Relaxed structures from a DFT study of Al on C's site next to O on C's site in C (Fd-3m)

They can include metastable forms and reference structures, such as a clean host or a free molecule. Learned potentials proposed many of the starting structures, and made any amorphous part.

A periodic cell (AlC254O, charge +1), relaxed in HSE06:
256
Lattice="-7.0913 7.0913 7.0913 7.0913 -7.0913 7.0913 7.0913 7.0913 -7.0913" pbc="T T T"
C 6.194 6.196 -6.192
C 6.194 7.964 -4.423
C 7.827 6.084 -4.311
C 5.305 5.311 -3.538
C 8.842 5.291 -3.518
C 7.051 7.07 -3.501
C 9.748 2.658 -2.658
C 4.425 4.429 -2.656
C 4.427 7.973 -2.655
C 7.976 4.408 -2.635
C 6.171 6.205 -2.625
C 3.551 1.78 -1.781
C 7.093 1.77 -1.771
C 5.318 3.545 -1.772
C 8.861 3.533 -1.76
C 3.543 5.321 -1.771
C 7.085 5.314 -1.761
C 1.772 7.092 -1.773
C 5.301 7.088 -1.754
C 3.544 8.861 -1.775
C 9.748 0.886 -0.887
C 4.436 2.659 -0.886
C 7.978 2.653 -0.88
C 11.519 2.662 -0.889
C 2.659 4.439 -0.889
C 6.202 4.43 -0.88
C 9.749 4.431 -0.885
C 0.886 6.207 -0.887
C 4.422 6.206 -0.876
C 7.976 6.203 -0.882
C 2.658 7.976 -0.886
C 6.202 7.976 -0.881
C 4.434 9.744 -0.889
C 2.659 11.489 -0.92
C 1.825 1.853 -0.08
C 7.093 -0.001 0
C 10.632 0 0
C 5.324 1.773 0
C 8.863 1.769 0.003
C 12.398 1.772 0
C 7.093 3.544 0.003
C 10.634 3.547 0
C 0 3.557 0
C 3.551 3.554 -0.007
C 1.773 5.323 0
C 5.316 5.32 0.003
C 0.003 7.092 0.003
C 3.541 7.091 0.005
C 1.773 8.862 0
C 5.32 8.861 0.002
C 0 10.631 0
C 3.55 10.625 -0.006
C 1.794 12.364 -0.04
O 0.76 1.013 0.76
C 9.748 -0.885 0.889
C 4.444 0.887 0.886
C 7.978 0.885 0.888
C 11.515 0.886 0.886
C 2.668 2.67 0.9
C 6.21 2.662 0.888
C 9.748 2.659 0.886
C 0.886 4.44 0.886
C 4.436 4.437 0.891
C 7.979 4.433 0.887
C -0.887 6.207 0.886
C 2.658 6.207 0.889
C 6.205 6.206 0.888
C 0.887 7.977 0.888
C 4.431 7.977 0.888
C 2.66 9.746 0.885
C 0.886 11.512 0.886
C 7.092 -1.773 1.773
C 10.634 -1.773 1.773
Al 1.778 -0.005 1.778
C 5.324 0 1.772
C 8.863 0 1.773
C 12.399 0 1.772
C 3.59 1.813 1.794
C 7.093 1.773 1.773
C 10.632 1.773 1.773
C -0.08 1.853 1.825
C 8.864 3.546 1.772
C 1.772 3.557 1.773
C 5.337 3.563 1.776
C -0.001 5.323 1.773
C 3.546 5.322 1.773
C 7.096 5.323 1.773
C -1.773 7.092 1.772
C 1.773 7.092 1.773
C 5.318 7.092 1.773
C 0 8.862 1.773
C 3.546 8.863 1.773
C 1.772 10.631 1.772
C -0.041 12.365 1.794
C 9.748 -2.659 2.659
C 4.435 -0.882 2.655
C 7.977 -0.886 2.659
C 11.517 -0.891 2.663
C 6.209 0.888 2.661
C 9.748 0.884 2.658
C 0.899 2.67 2.668
C 4.466 2.693 2.66
C 7.979 2.659 2.658
C 11.516 2.661 2.659
C -0.889 4.439 2.659
C 2.663 4.438 2.663
C 6.215 4.442 2.658
C 0.889 6.207 2.658
C 4.432 6.207 2.659
C -0.886 7.976 2.658
C 2.658 7.978 2.659
C 0.884 9.746 2.661
C -0.92 11.489 2.659
C 2.655 11.52 2.655
C 2.78 1.036 2.78
C 7.091 -3.544 3.543
C 5.318 -1.771 3.544
C 8.863 -1.77 3.543
C 7.092 0 3.546
C 10.634 -0.001 3.546
C 8.864 1.768 3.541
C 7.094 3.548 3.544
C 10.634 3.544 3.543
C -1.772 5.321 3.543
C 1.773 5.322 3.546
C 5.32 5.321 3.543
C 0.005 7.091 3.541
C 3.542 7.092 3.543
C -1.775 8.861 3.544
C 1.773 8.863 3.546
C 5.317 8.864 3.543
C 3.543 10.637 3.544
C 3.573 0.022 3.573
C -1.781 1.78 3.552
C 1.794 1.813 3.591
C 5.33 1.779 3.551
C -0.007 3.554 3.552
C 3.553 3.558 3.553
C -0.006 10.625 3.551
C 4.429 -2.656 4.429
C 7.976 -2.653 4.425
C 2.655 -0.882 4.435
C 6.206 -0.885 4.433
C 9.748 -0.886 4.432
C 0.886 0.887 4.444
C 7.978 0.885 4.431
C 9.749 2.649 4.422
C -0.887 2.659 4.436
C 6.211 2.661 4.434
C -2.656 4.429 4.425
C 0.89 4.437 4.436
C 4.435 4.439 4.435
C 7.982 4.428 4.427
C -0.876 6.206 4.422
C 2.659 6.207 4.432
C 6.202 6.205 4.425
C -2.656 7.973 4.427
C 0.888 7.977 4.431
C 4.425 7.979 4.425
C -0.889 9.744 4.434
C 4.456 0.888 4.456
C 2.659 2.693 4.466
C 5.316 -3.544 5.316
C 8.868 -3.53 5.302
C 3.543 -1.771 5.318
C 7.091 -1.77 5.317
C 1.772 0 5.324
C 5.331 0.003 5.331
C 0 1.773 5.325
C 3.55 1.779 5.33
C 7.094 1.771 5.32
C -1.772 3.545 5.319
C 5.319 3.545 5.319
C 8.867 3.527 5.301
C 1.775 3.563 5.337
C -3.539 5.311 5.306
C 0.003 5.32 5.317
C 3.543 5.321 5.32
C 7.084 5.312 5.31
C -1.754 7.088 5.301
C 1.772 7.092 5.318
C 5.302 7.087 5.302
C 3.542 8.864 5.317
C 7.976 -4.408 6.181
C 6.202 -2.655 6.202
C 4.433 -0.885 6.206
C 2.66 0.888 6.209
C 6.211 0.885 6.211
C 0.888 2.662 6.211
C 4.434 2.661 6.211
C 7.979 2.653 6.202
C -0.88 4.43 6.203
C 2.658 4.442 6.215
C 6.205 4.428 6.205
C -6.192 6.196 6.194
C -2.625 6.205 6.171
C 0.888 6.206 6.205
C 4.425 6.205 6.203
C -4.424 7.964 6.194
C -0.881 7.976 6.202
C 6.181 7.979 6.181
C 7.011 7.039 7.011
C 1.773 -1.773 7.093
C 5.317 -1.77 7.092
C 0 -0.001 7.094
C 3.546 0 7.093
C 1.773 1.773 7.094
C 5.32 1.771 7.094
C 0.003 3.544 7.093
C 3.544 3.548 7.094
C -1.761 5.314 7.085
C 1.773 5.323 7.096
C 5.31 5.312 7.084
C -3.501 7.07 7.051
C -4.312 6.084 7.828
C 6.181 -4.409 7.976
C 4.425 -2.653 7.976
C 2.658 -0.886 7.977
C 0.887 0.885 7.979
C 4.431 0.885 7.978
C -0.88 2.653 7.979
C 2.658 2.659 7.979
C 6.202 2.653 7.979
C -2.635 4.408 7.976
C 0.887 4.433 7.979
C 4.427 4.428 7.982
C -0.882 6.204 7.976
C -3.519 5.291 8.842
C 5.302 -3.53 8.868
C 3.542 -1.77 8.864
C 1.773 0 8.863
C 0.003 1.769 8.863
C 3.541 1.768 8.864
C -1.761 3.533 8.861
C 1.772 3.546 8.864
C 5.301 3.527 8.867
C 2.659 -2.659 9.748
C 0.889 -0.885 9.748
C 4.432 -0.886 9.748
C -0.887 0.886 9.749
C 2.658 0.884 9.748
C 4.422 2.649 9.749
C -2.659 2.658 9.749
C 0.886 2.659 9.749
C -0.886 4.431 9.749
C 1.773 -1.773 10.634
C -0.001 0 10.632
C 3.546 -0.001 10.634
C 1.773 1.773 10.632
C 3.543 3.544 10.634
C 2.663 -0.891 11.517
C 0.886 0.886 11.515
C -0.89 2.662 11.519
C 2.659 2.661 11.516
C 1.772 0 12.399
C 0 1.773 12.398

A periodic cell (AlC254O, net moment 1 μB), relaxed in HSE06:
256
Lattice="-7.0913 7.0913 7.0913 7.0913 -7.0913 7.0913 7.0913 7.0913 -7.0913" pbc="T T T"
C 4.433 6.202 -4.433
C 7.828 6.082 -4.324
C 5.307 5.31 -3.541
C 8.84 5.293 -3.527
C 7.056 7.072 -3.513
C 9.75 2.658 -2.657
C 4.425 4.43 -2.656
C 4.435 7.976 -2.664
C 7.977 4.409 -2.639
C 6.175 6.207 -2.632
C 3.537 1.78 -1.766
C 7.091 1.771 -1.769
C 10.638 1.772 -1.773
C 5.317 3.546 -1.771
C 8.862 3.534 -1.762
C 3.545 5.325 -1.773
C 7.087 5.315 -1.765
C 5.305 7.091 -1.76
C 3.549 8.861 -1.78
C 2.646 0.883 -0.871
C 6.208 0.887 -0.887
C 9.751 0.887 -0.885
C 4.434 2.665 -0.882
C 7.979 2.654 -0.88
C 2.663 4.448 -0.888
C 6.204 4.433 -0.882
C 9.75 4.431 -0.886
C 4.426 6.211 -0.879
C 2.661 7.977 -0.889
C 4.436 9.744 -0.89
C 2.659 11.482 -0.921
C 7.092 0.001 0.002
C 5.321 1.775 0.001
C 8.865 1.77 0.003
C 1.809 1.905 -0.02
C 7.093 3.545 0.002
C 3.565 3.576 0
C 1.774 5.332 -0.001
C 5.323 5.328 0.002
C 0.002 7.095 0.002
C 3.544 7.095 0.003
C 1.774 8.861 -0.002
C 3.551 10.622 -0.008
C 1.79 12.352 -0.049
C 6.206 -0.887 0.886
C 9.749 -0.886 0.889
C 4.438 0.889 0.887
C 7.979 0.885 0.887
C 11.525 0.884 0.885
O 0.889 1.264 0.889
C 2.695 2.717 0.896
C 6.209 2.663 0.887
C 9.752 2.659 0.885
C 7.98 4.433 0.886
C 0.888 4.454 0.888
C 4.445 4.451 0.889
C 2.66 6.214 0.888
C 6.209 6.21 0.887
C 0.887 7.978 0.887
C 4.433 7.979 0.887
C 2.661 9.745 0.884
C 0.883 11.503 0.883
Al 1.714 0.018 1.714
C 7.091 -1.773 1.773
C 5.319 0.001 1.772
C 8.864 0 1.772
C 12.414 -0.005 1.76
C 3.584 1.816 1.793
C 7.093 1.771 1.77
C 10.639 1.772 1.77
C -0.02 1.905 1.81
C 8.866 3.545 1.77
C 1.782 3.583 1.783
C 5.337 3.564 1.774
C -0.001 5.332 1.775
C 3.551 5.331 1.774
C 7.097 5.323 1.772
C 1.773 7.096 1.773
C 5.321 7.095 1.773
C -0.003 8.861 1.774
C 3.547 8.863 1.773
C 1.771 10.629 1.771
C -0.049 12.352 1.79
C -0.872 0.883 2.646
C 6.205 -2.661 2.659
C 9.747 -2.659 2.66
C 4.429 -0.882 2.653
C 7.977 -0.885 2.657
C 6.207 0.888 2.658
C 9.752 0.884 2.655
C 0.896 2.717 2.695
C 4.463 2.692 2.659
C 7.979 2.654 2.652
C -0.888 4.448 2.663
C 6.215 4.439 2.655
C 2.667 4.453 2.668
C 0.888 6.214 2.66
C 4.434 6.211 2.659
C -0.89 7.977 2.661
C 2.659 7.979 2.659
C 0.884 9.745 2.661
C -0.922 11.482 2.659
C 2.653 11.52 2.653
C 2.764 1.016 2.764
C 7.091 -3.545 3.547
C 10.632 -3.548 3.546
C 5.315 -1.77 3.542
C 8.863 -1.768 3.542
C 7.091 0.001 3.543
C 10.639 0 3.541
C -1.766 1.78 3.538
C 5.327 1.777 3.548
C 8.866 1.766 3.537
C 7.095 3.538 3.535
C 10.637 3.543 3.541
C -1.773 5.325 3.545
C 5.32 5.32 3.541
C 8.863 5.315 3.542
C 0.003 7.095 3.544
C 3.543 7.095 3.543
C 7.091 7.09 3.545
C -1.78 8.861 3.55
C 1.773 8.863 3.547
C 3.543 10.638 3.543
C 3.566 0.024 3.567
C 1.792 1.816 3.584
C 0 3.576 3.565
C 3.552 3.561 3.552
C 1.774 5.331 3.551
C -0.008 10.622 3.551
C 6.205 -4.434 4.437
C 9.746 -4.428 4.431
C 4.429 -2.657 4.429
C 7.977 -2.648 4.426
C 2.653 -0.882 4.429
C 6.204 -0.883 4.43
C 9.751 -0.883 4.429
C 0.887 0.889 4.438
C 7.979 0.885 4.428
C 9.752 2.646 4.419
C -0.882 2.665 4.434
C 6.209 2.656 4.43
C -2.657 4.43 4.426
C 4.434 4.437 4.435
C 7.979 4.411 4.413
C 0.889 4.451 4.446
C -4.433 6.202 4.433
C -0.879 6.211 4.426
C 2.659 6.211 4.434
C 6.203 6.198 4.423
C -2.664 7.976 4.436
C 0.887 7.979 4.434
C 4.425 7.977 4.425
C -0.89 9.744 4.437
C 4.452 0.886 4.452
C 2.659 2.692 4.463
C 7.097 -5.326 5.326
C 5.318 -3.544 5.319
C 8.866 -3.523 5.305
C 3.542 -1.77 5.316
C 7.09 -1.765 5.315
C 1.771 0.001 5.319
C 5.328 0.004 5.328
C 8.865 0.002 5.315
C 0.001 1.775 5.321
C 3.548 1.777 5.328
C 7.093 1.768 5.317
C -1.771 3.546 5.318
C 5.316 3.538 5.316
C 8.868 3.52 5.296
C 1.774 3.564 5.337
C -3.542 5.31 5.307
C 0.002 5.328 5.323
C 3.541 5.32 5.32
C 7.088 5.282 5.288
C -1.76 7.091 5.305
C 1.773 7.095 5.321
C 5.301 7.086 5.301
C 4.437 -4.434 6.206
C 7.98 -4.39 6.186
C 6.201 -2.647 6.201
C 0.885 -0.887 6.206
C 4.43 -0.883 6.204
C 7.978 -0.88 6.203
C -0.887 0.887 6.208
C 2.658 0.888 6.207
C 6.209 0.885 6.209
C 7.979 2.649 6.199
C 0.886 2.663 6.21
C 4.43 2.656 6.209
C -0.882 4.433 6.204
C 2.655 4.439 6.215
C 6.199 4.413 6.199
C -2.633 6.207 6.175
C 0.887 6.21 6.209
C 4.422 6.198 6.203
C 7.972 6.155 6.176
C 6.198 7.951 6.198
C 6.943 6.89 6.943
C 5.325 -5.326 7.097
C 3.547 -3.545 7.091
C 7.089 -3.518 7.089
C 1.773 -1.773 7.091
C 5.315 -1.765 7.091
C 0.001 0.001 7.092
C 3.543 0.001 7.092
C -1.77 1.771 7.092
C 1.77 1.771 7.093
C 5.317 1.768 7.093
C 0.001 3.545 7.093
C 3.535 3.538 7.095
C 7.088 3.532 7.088
C -1.765 5.315 7.087
C 1.772 5.323 7.097
C 5.287 5.282 7.088
C -3.513 7.072 7.057
C 3.545 7.09 7.091
C -4.324 6.082 7.829
C 6.186 -4.39 7.98
C 4.425 -2.648 7.977
C 2.657 -0.885 7.978
C 6.203 -0.88 7.978
C 0.886 0.885 7.979
C 4.428 0.885 7.979
C 6.199 2.649 7.979
C -0.88 2.654 7.979
C 2.652 2.654 7.98
C -2.639 4.409 7.977
C 0.885 4.433 7.98
C 4.412 4.411 7.979
C 6.176 6.155 7.972
C -3.527 5.293 8.84
C 5.305 -3.523 8.866
C 3.541 -1.768 8.863
C 1.771 -0.001 8.865
C 5.315 0.002 8.866
C 0.003 1.77 8.865
C 3.537 1.766 8.867
C -1.762 3.534 8.862
C 1.77 3.545 8.866
C 5.296 3.52 8.868
C 3.542 5.315 8.864
C 4.431 -4.428 9.746
C 2.66 -2.659 9.748
C 0.888 -0.886 9.749
C 4.429 -0.883 9.752
C -0.885 0.887 9.751
C 2.654 0.884 9.752
C 4.418 2.646 9.752
C -2.657 2.658 9.751
C 0.885 2.659 9.753
C 3.541 0 10.639
C -1.773 1.772 10.638
C 1.77 1.772 10.639
C 0.885 0.884 11.526
C 1.76 -0.005 12.414

A periodic cell (AlC254O, charge -1), relaxed in HSE06:
256
Lattice="-7.0913 7.0913 7.0913 7.0913 -7.0913 7.0913 7.0913 7.0913 -7.0913" pbc="T T T"
C 4.436 6.2 -4.437
C 7.838 6.074 -4.327
C 5.308 5.307 -3.543
C 8.838 5.292 -3.534
C 7.064 7.07 -3.524
C 9.754 2.656 -2.654
C 4.426 4.431 -2.657
C 4.44 7.977 -2.669
C 7.978 4.406 -2.641
C 6.177 6.208 -2.639
C 3.53 1.781 -1.76
C 7.091 1.769 -1.767
C 10.645 1.771 -1.767
C 5.318 3.546 -1.772
C 8.862 3.533 -1.762
C 3.547 5.331 -1.775
C 7.088 5.315 -1.769
C 5.309 7.092 -1.764
C 3.552 8.859 -1.783
C 2.631 0.886 -0.86
C 6.205 0.887 -0.885
C 9.756 0.887 -0.882
C 4.434 2.669 -0.881
C 7.98 2.653 -0.879
C 6.206 4.434 -0.883
C 9.751 4.43 -0.888
C 2.667 4.459 -0.891
C 4.43 6.214 -0.881
C 7.977 6.204 -0.888
C 2.663 7.977 -0.891
C 4.438 9.741 -0.89
C 2.663 11.471 -0.922
C 1.798 12.335 -0.056
C 7.091 0.002 0.004
C 5.317 1.775 0.001
C 8.866 1.77 0.004
C 1.815 1.965 -0.018
C 7.092 3.545 0.001
C 3.579 3.596 0
C 1.776 5.339 -0.002
C 5.328 5.334 0.002
C 3.547 7.097 0.002
C 1.774 8.859 -0.003
C 3.554 10.616 -0.009
C 6.202 -0.887 0.886
C 9.752 -0.887 0.888
C 4.428 0.889 0.885
C 7.978 0.885 0.886
C 11.534 0.881 0.887
C 6.207 2.662 0.886
C 9.754 2.658 0.885
C 2.716 2.753 0.887
C 7.98 4.432 0.885
C 0.889 4.466 0.889
C 4.453 4.462 0.888
C 2.663 6.219 0.889
C 6.213 6.213 0.887
C 0.886 7.978 0.887
C 4.436 7.979 0.889
C 2.662 9.741 0.885
C 0.883 11.493 0.884
O 0.958 1.479 0.959
Al 1.527 0.009 1.527
C 7.089 -1.773 1.773
C 5.312 0.001 1.769
C 8.865 -0.001 1.769
C 12.423 -0.016 1.753
C 3.562 1.808 1.781
C 7.091 1.77 1.768
C 10.643 1.771 1.769
C -0.018 1.965 1.815
C 8.866 3.543 1.769
C 1.788 3.605 1.788
C 5.332 3.562 1.773
C -0.002 5.339 1.776
C 3.556 5.339 1.777
C 7.096 5.322 1.773
C 1.775 7.099 1.776
C 5.325 7.096 1.776
C -0.004 8.859 1.775
C 3.55 8.862 1.776
C 1.771 10.623 1.771
C -0.057 12.335 1.799
C 4.418 -0.884 2.647
C -0.86 0.886 2.632
C 7.978 2.651 2.649
C 9.747 -2.659 2.659
C 7.976 -0.883 2.654
C 6.201 0.886 2.654
C 9.754 0.883 2.652
C 2.698 0.971 2.698
C 4.449 2.684 2.655
C 0.887 2.753 2.717
C 6.213 4.436 2.656
C -0.891 4.459 2.667
C 2.67 4.465 2.67
C 0.889 6.219 2.663
C 4.439 6.214 2.663
C -0.892 7.977 2.663
C 2.664 7.979 2.664
C 0.885 9.741 2.663
C -0.923 11.471 2.663
C 2.652 11.518 2.652
C 7.091 -3.545 3.55
C 5.31 -1.769 3.539
C 8.863 -1.764 3.538
C 3.536 0.021 3.536
C 7.088 0.001 3.539
C 10.642 0 3.537
C -1.76 1.781 3.531
C 5.318 1.774 3.542
C 8.867 1.764 3.533
C 7.094 3.532 3.531
C 10.637 3.543 3.54
C 3.549 3.56 3.55
C -1.776 5.331 3.547
C 5.322 5.32 3.546
C 8.861 5.312 3.544
C 0.002 7.097 3.547
C 3.543 10.636 3.544
C 1.781 1.808 3.562
C -0.001 3.596 3.58
C 1.777 5.339 3.556
C 3.552 7.096 3.552
C 7.092 7.088 3.552
C -1.784 8.859 3.552
C 1.775 8.862 3.55
C -0.009 10.616 3.554
C 6.21 -4.437 4.445
C 9.744 -4.425 4.433
C 4.428 -2.658 4.429
C 7.977 -2.641 4.421
C 2.646 -0.884 4.418
C 6.199 -0.881 4.425
C 9.753 -0.88 4.426
C 0.884 0.889 4.429
C 4.433 0.884 4.433
C 7.977 0.884 4.425
C 9.752 2.643 4.416
C -0.882 2.669 4.434
C 2.654 2.684 4.449
C 6.204 2.652 4.425
C -2.658 4.431 4.426
C 4.434 4.435 4.435
C 7.976 4.402 4.409
C -4.437 6.2 4.437
C -0.882 6.214 4.43
C 2.663 6.214 4.44
C 6.21 6.194 4.433
C -2.669 7.977 4.44
C 0.888 7.979 4.437
C 4.441 7.974 4.441
C -0.891 9.741 4.439
C 0.888 4.462 4.454
C 7.106 -5.327 5.342
C 5.32 -3.543 5.32
C 8.866 -3.509 5.299
C 3.538 -1.769 5.311
C 7.088 -1.759 5.311
C 1.769 0.001 5.312
C 5.317 0.004 5.317
C 8.865 0.004 5.312
C 0.001 1.775 5.317
C 3.541 1.774 5.319
C 7.09 1.766 5.313
C -1.772 3.546 5.318
C 5.315 3.533 5.315
C 8.868 3.514 5.293
C 1.773 3.562 5.332
C -3.543 5.307 5.308
C 0.002 5.334 5.329
C 3.546 5.321 5.323
C 7.094 5.271 5.287
C -1.764 7.092 5.309
C 1.776 7.096 5.325
C 5.33 7.086 5.33
C 4.445 -4.437 6.21
C 7.983 -4.366 6.176
C 6.199 -2.638 6.2
C 4.425 -0.881 6.199
C 7.977 -0.876 6.2
C -0.885 0.887 6.205
C 2.654 0.886 6.201
C 6.202 0.884 6.203
C 7.977 2.645 6.197
C 0.885 2.662 6.207
C 4.425 2.652 6.204
C -0.884 4.434 6.206
C 2.656 4.436 6.213
C 6.197 4.406 6.198
C 7.961 6.126 6.177
C -2.64 6.208 6.178
C 0.887 6.213 6.213
C 4.433 6.194 6.21
C 6.248 7.932 6.248
C 5.342 -5.327 7.106
C 3.549 -3.545 7.092
C 7.086 -3.501 7.086
C 1.772 -1.773 7.089
C 5.311 -1.759 7.088
C 0.003 0.002 7.091
C 3.539 0.001 7.088
C 7.09 0.005 7.09
C -1.767 1.769 7.091
C 1.767 1.77 7.091
C 5.313 1.766 7.09
C 0.001 3.545 7.093
C 3.531 3.532 7.094
C 7.087 3.526 7.087
C -1.769 5.315 7.088
C 1.773 5.322 7.097
C 5.287 5.271 7.095
C 7.06 6.893 7.061
C -3.524 7.07 7.064
C 3.551 7.088 7.093
C -4.328 6.074 7.838
C 6.176 -4.366 7.984
C 4.421 -2.641 7.977
C 2.654 -0.883 7.977
C 6.2 -0.876 7.977
C 0.886 0.885 7.979
C 4.424 0.884 7.977
C 6.196 2.645 7.978
C -0.88 2.653 7.98
C 2.648 2.651 7.978
C -2.641 4.406 7.978
C 0.885 4.432 7.98
C 4.409 4.402 7.976
C 6.176 6.126 7.961
C -3.534 5.292 8.838
C 5.299 -3.509 8.866
C 3.537 -1.764 8.863
C 1.769 -0.001 8.866
C 5.312 0.004 8.866
C 0.003 1.77 8.867
C 3.533 1.764 8.867
C -1.762 3.533 8.863
C 1.769 3.543 8.866
C 5.292 3.514 8.868
C 3.543 5.312 8.862
C 4.432 -4.425 9.745
C 2.658 -2.659 9.747
C 0.887 -0.887 9.752
C 4.425 -0.88 9.753
C -0.882 0.887 9.756
C 2.651 0.883 9.754
C 4.416 2.643 9.753
C -2.655 2.656 9.755
C 0.885 2.658 9.755
C -0.888 4.43 9.751
C 3.537 0 10.643
C -1.768 1.771 10.646
C 1.768 1.771 10.643
C 3.539 3.543 10.638
C 0.886 0.881 11.535
C 1.753 -0.016 12.424
